Relaxed structures from a DFT study of F on O's site in amorphous In-Zn oxide (In:Zn = 1:2)

They can include metastable forms and reference structures, such as a clean host or a free molecule. Learned potentials proposed many of the starting structures, and made any amorphous part.

A periodic cell (FIn24O83Zn48, charge +1), relaxed in r2SCAN:
156
Lattice="12.459 0 0 0 12.459 0 0 0 12.459" pbc="T T T"
O 5.807 1.444 0.024
Zn 3.531 6.697 0.03
Zn 1.677 4.049 0.139
In 12.313 6.825 0.117
In 5.36 3.595 0.22
O 8.081 12.117 0.174
Zn 1.643 10.826 0.272
Zn 11.987 1.946 0.385
Zn 8.295 2.136 0.375
Zn 2.9 1.63 0.679
O 10.167 2.988 0.653
Zn 4.817 9.454 0.749
O 8.277 6.892 0.795
Zn 8.224 9.025 0.813
O 7.36 3.834 0.966
In 9.249 4.938 0.964
Zn 11.535 9.475 1.022
In 9.975 12.208 1.089
O 5.255 11.315 1.242
O 11.249 5.527 1.291
O 0.012 11.117 1.28
O 1.304 2.537 1.377
O 2.925 9.836 1.421
In 6.192 6.771 1.484
O 9.675 10.098 1.519
Zn 6.723 0.197 1.552
O 6.452 8.833 1.759
O 0.259 8.066 1.853
O 11.447 0.963 2.039
O 3.917 7.025 1.964
O 8.649 1.272 2.205
Zn 2.222 8.215 2.273
O 4.958 3.791 2.419
O 3.505 1.122 2.536
In 3.64 11.509 2.569
In 10.315 2.627 2.777
Zn 6.938 4.107 2.909
Zn 12.113 5.147 2.913
Zn 3.684 5.255 2.884
O 1.718 5.003 3.039
O 9.098 4.488 3.112
In 0.121 11.969 3.148
O 6.91 6.094 3.305
In 1.542 2.821 3.39
Zn 9.232 10.091 3.395
O 6.385 0.511 3.546
Zn 11.615 8.214 3.605
Zn 6.353 9.16 3.621
O 11.975 3.417 3.822
Zn 8.81 6.463 3.76
O 10.035 11.814 3.84
In 4.9 2.137 3.901
O 2.113 11.33 3.99
O 9.578 8.227 4.05
F 4.785 10.496 4.085
O 12.104 10.038 4.164
In 8.425 0.634 4.279
O 2.069 8.078 4.251
O 11.936 6.469 4.41
O 0.746 1.077 4.483
Zn 1.476 6.191 4.565
O 7.595 10.298 4.567
O 3.07 2.888 4.808
O 4.049 5.768 4.765
O 9.686 2.231 4.899
O 6.631 3.446 4.899
Zn 5.981 6.078 4.995
Zn 3.797 7.763 4.964
O 5.688 8.091 5.042
Zn 1.415 9.79 5
Zn 8.607 3.844 5.081
Zn 2.511 0.434 5.2
Zn 11.044 11.141 5.364
In 6.051 11.707 5.439
O 4.555 0.766 5.579
O 8.917 5.704 5.624
In 11.734 2.051 5.728
Zn 8.685 9.041 5.746
Zn 3.412 4.414 6.009
In 10.954 5.928 6.177
O 7.762 0.221 6.25
O 1.767 5.621 6.434
O 11.476 0.054 6.647
O 10.079 10.047 6.647
O 11.444 3.955 6.654
Zn 6.155 3.936 6.875
O 6.142 5.921 6.924
O 3.545 8.435 6.895
O 1.116 9.647 6.93
In 5.662 8.457 7.134
O 2.574 12.243 7.076
O 5.358 10.642 7.151
O 0.815 2.16 7.324
Zn 0.91 4.117 7.317
O 7.802 8.277 7.26
O 11.92 7.401 7.364
In 1.663 7.561 7.359
Zn 3.157 10.393 7.431
O 4.362 3.476 7.476
Zn 0.727 0.128 7.594
In 4.067 1.347 7.571
In 8.064 6.207 7.643
Zn 11.705 9.387 7.555
Zn 7.685 1.567 7.688
O 7.887 3.595 7.935
In 9.721 11.685 7.949
Zn 10.05 3.537 8.048
O 9.938 5.541 8.168
O 9.416 1.171 8.442
O 5.994 1.029 8.591
Zn 6.244 11.534 8.656
O 1.669 4.224 9.141
Zn 11.19 6.719 9.102
O 11.213 10.604 9.133
O 8.072 10.969 9.136
O 5.859 8.537 9.216
Zn 7.991 9.015 9.153
O 3.195 1.694 9.441
O 1.475 7.686 9.385
O 9.758 8.055 9.496
O 3.111 10.584 9.459
O 0.764 0.315 9.572
In 0.662 2.409 9.556
O 11.014 2.959 9.587
In 3.764 3.732 9.737
O 7.383 6.186 9.783
O 3.718 5.803 9.985
Zn 1.725 9.394 10.016
In 7.789 4.114 10.117
Zn 2.633 12.412 10.123
Zn 1.661 5.924 10.185
Zn 9.911 1.462 10.316
Zn 4.693 9.73 10.257
In 5.448 6.802 10.367
Zn 6.279 1.56 10.498
O 5.785 3.535 10.469
Zn 11.005 9.261 10.476
O 12.058 5.979 10.621
O 5.714 11.369 10.623
Zn 12.033 11.723 10.643
O 8.168 2.179 10.872
Zn 11.186 4.255 11.049
In 8.921 7.15 11.204
Zn 7.633 11.021 11.152
O 9.364 5.051 11.267
O 0.52 10.096 11.28
O 7.861 9.05 11.355
O 0.31 3.128 11.517
O 10.895 0.43 11.667
O 4.422 8.35 11.659
O 3.392 3.248 12.016
O 10.809 8.255 12.081
Zn 4.761 12.276 12.059
O 2.791 12.371 12.115
O 5.37 5.79 12.333
O 1.778 5.977 12.278

A periodic cell (FIn24O83Zn48, charge +1), relaxed in HSE06:
156
Lattice="12.459 0 0 0 12.459 0 0 0 12.459" pbc="T T T"
O 5.804 1.448 0.018
Zn 3.535 6.677 0.017
Zn 1.671 4.032 0.124
In 12.306 6.821 0.127
In 5.36 3.597 0.214
O 8.075 12.108 0.175
Zn 1.665 10.831 0.273
Zn 11.979 1.933 0.389
Zn 8.28 2.156 0.379
Zn 2.909 1.627 0.687
O 10.161 2.992 0.66
O 8.284 6.884 0.797
Zn 8.239 9.012 0.824
Zn 4.816 9.427 0.758
O 7.35 3.849 0.967
In 9.245 4.935 0.967
Zn 11.553 9.492 1.022
In 9.952 12.218 1.087
O 5.254 11.296 1.243
O 11.244 5.52 1.282
O 0.052 11.12 1.295
O 1.303 2.523 1.381
O 2.935 9.829 1.431
Zn 6.712 0.188 1.549
In 6.2 6.763 1.474
O 9.682 10.115 1.521
O 6.456 8.811 1.768
O 3.916 7.009 1.947
O 0.253 8.062 1.855
O 11.425 0.945 2.042
O 8.646 1.279 2.2
Zn 2.222 8.206 2.276
O 4.95 3.776 2.412
O 3.529 1.095 2.526
In 3.645 11.495 2.567
In 10.31 2.62 2.77
Zn 6.923 4.11 2.907
Zn 12.098 5.157 2.918
Zn 3.678 5.251 2.884
O 9.103 4.492 3.099
O 1.708 4.998 3.053
In 0.132 11.977 3.144
O 6.904 6.097 3.296
In 1.514 2.831 3.386
Zn 9.225 10.106 3.397
O 6.389 0.519 3.539
Zn 11.61 8.231 3.613
Zn 6.342 9.153 3.632
O 11.959 3.415 3.807
Zn 8.802 6.472 3.759
In 4.892 2.124 3.881
O 9.999 11.827 3.855
O 9.574 8.242 4.049
O 2.116 11.35 3.982
F 4.786 10.504 4.09
O 12.096 10.07 4.169
In 8.416 0.663 4.273
O 2.074 8.078 4.254
O 11.929 6.479 4.416
O 0.725 1.087 4.475
Zn 1.465 6.194 4.57
O 7.581 10.291 4.573
O 3.056 2.866 4.778
O 4.05 5.756 4.762
O 9.692 2.24 4.888
O 6.64 3.44 4.882
Zn 5.978 6.078 4.994
Zn 3.79 7.739 4.996
Zn 1.414 9.798 4.98
Zn 8.611 3.86 5.053
O 5.682 8.085 5.058
Zn 2.515 0.461 5.187
Zn 11.022 11.176 5.366
In 6.058 11.723 5.432
O 4.57 0.776 5.573
O 8.93 5.715 5.617
In 11.724 2.058 5.728
Zn 8.684 9.062 5.755
Zn 3.418 4.39 5.991
O 7.744 0.25 6.218
In 10.951 5.94 6.175
O 1.779 5.627 6.439
O 11.436 3.972 6.644
O 11.483 0.07 6.653
O 10.093 10.053 6.655
Zn 6.175 3.916 6.871
O 6.167 5.885 6.912
O 3.553 8.437 6.905
O 1.132 9.632 6.916
In 5.664 8.504 7.127
O 5.373 10.662 7.144
O 2.582 12.268 7.066
O 0.78 2.186 7.33
Zn 0.903 4.136 7.324
O 7.792 8.275 7.258
O 11.934 7.389 7.363
In 1.676 7.562 7.362
Zn 3.138 10.407 7.439
O 4.371 3.46 7.459
Zn 11.724 9.377 7.536
Zn 0.74 0.167 7.592
In 4.109 1.338 7.566
In 8.055 6.218 7.634
Zn 7.725 1.544 7.696
O 7.91 3.576 7.955
Zn 10.044 3.584 8.047
In 9.759 11.643 7.995
O 9.924 5.574 8.148
O 9.423 1.101 8.478
O 6.022 1.024 8.586
Zn 6.271 11.536 8.66
Zn 11.184 6.721 9.101
O 11.247 10.583 9.143
O 8.087 10.94 9.142
O 1.664 4.204 9.155
O 5.846 8.518 9.202
Zn 7.98 8.991 9.165
O 3.272 1.677 9.434
O 1.491 7.678 9.376
O 9.756 8.049 9.521
O 3.099 10.581 9.459
O 0.767 0.356 9.577
In 0.602 2.431 9.551
O 10.979 2.979 9.589
In 3.76 3.715 9.736
O 7.374 6.186 9.779
O 3.724 5.776 9.999
Zn 1.72 9.385 10.022
In 7.775 4.123 10.117
Zn 2.635 12.429 10.119
Zn 1.658 5.919 10.191
Zn 4.688 9.72 10.246
Zn 9.893 1.468 10.332
In 5.441 6.792 10.357
Zn 6.275 1.578 10.492
O 5.78 3.546 10.47
Zn 11.007 9.25 10.49
O 12.047 5.985 10.629
O 5.712 11.352 10.617
Zn 12.056 11.732 10.643
O 8.16 2.202 10.877
Zn 11.171 4.266 11.065
In 8.917 7.143 11.213
Zn 7.622 10.999 11.157
O 9.34 5.056 11.274
O 0.529 10.103 11.287
O 7.864 9.031 11.368
O 0.289 3.121 11.517
O 4.424 8.339 11.648
O 10.89 0.418 11.671
O 3.398 3.249 12.022
O 10.818 8.255 12.097
Zn 4.778 12.263 12.064
O 2.808 12.372 12.109
O 5.386 5.79 12.33
O 1.766 5.974 12.281
